Relaxed surfaces of Y2AgS (Cmcm)

Miller indices refer to the conventional cell with roughly a = 4.0 Å, b = 23.1 Å, c = 4.1 Å. A slab's termination, or an adsorbate's site, needn't be the most stable one. Unless it was free, the lattice is the bulk crystal's, which may come from another functional.

A (010) slab (2 Ag, 2 S and 4 Y atoms), relaxed in RPBE with the first 4 atoms held:
8
Lattice="4.0062 0 0 0 4.0996 0 0 0 24.3513" pbc="T T F"
Ag 2.003 1.025 10.427
Y 0 3.075 11.215
Y 2.003 1.025 13.832
S 0 3.075 13.963
Y 0 1.025 7.712
Ag 2.003 3.075 8.456
Y 0 3.075 16.544
S 2.003 1.025 16.779

A (010) slab (2 Ag, 2 S and 4 Y atoms), relaxed in RPBE with the first 4 atoms held:
8
Lattice="4.0062 0 0 0 4.0996 0 0 0 24.3513" pbc="T T F"
Y 0 1.025 6.462
Ag 2.003 3.075 7.206
Ag 2.003 1.025 9.177
Y 0 3.075 9.965
Y 2.003 1.025 12.685
S 0 3.075 12.67
Y 0 3.075 15.278
S 2.003 1.025 15.572

A (010) slab with CO added as an adsorbate (4 Ag, 1 C, 1 O, 4 S and 8 Y atoms), relaxed in RPBE with the first 10 atoms held:
18
Lattice="4.0062 4.0996 0 -4.0062 4.0996 0 0 0 24.3513" pbc="T T F"
S -2.003 5.124 6.323
S 2.003 5.124 6.323
Y 0 3.075 6.557
Y 0 7.174 6.557
S 0 3.075 9.138
S 0 7.174 9.138
Y -2.003 5.124 9.27
Y 2.003 5.124 9.27
Y 0 3.075 11.886
Y 0 7.174 11.886
Ag -2.002 5.131 12.642
Ag 2.002 5.131 12.642
Ag -1.927 3.093 14.578
Ag 1.927 3.093 14.578
Y 0 5.272 15.465
Y 0 0.971 15.612
C 0 7.038 16.919
O 0 8.074 17.613

A (010) slab (4 Ag, 4 S and 8 Y atoms), relaxed in RPBE with the first 10 atoms held:
16
Lattice="4.0062 4.0996 0 -4.0062 4.0996 0 0 0 24.3513" pbc="T T F"
S -2.003 5.124 6.323
S 2.003 5.124 6.323
Y 0 3.075 6.557
Y 0 7.174 6.557
S 0 3.075 9.138
S 0 7.174 9.138
Y -2.003 5.124 9.27
Y 2.003 5.124 9.27
Y 0 3.075 11.886
Y 0 7.174 11.886
Ag -2.001 5.125 12.669
Ag 2.005 5.124 12.668
Ag -1.939 3.074 14.64
Ag 2.066 3.075 14.641
Y 0.067 1.024 15.373
Y 0.066 5.125 15.372
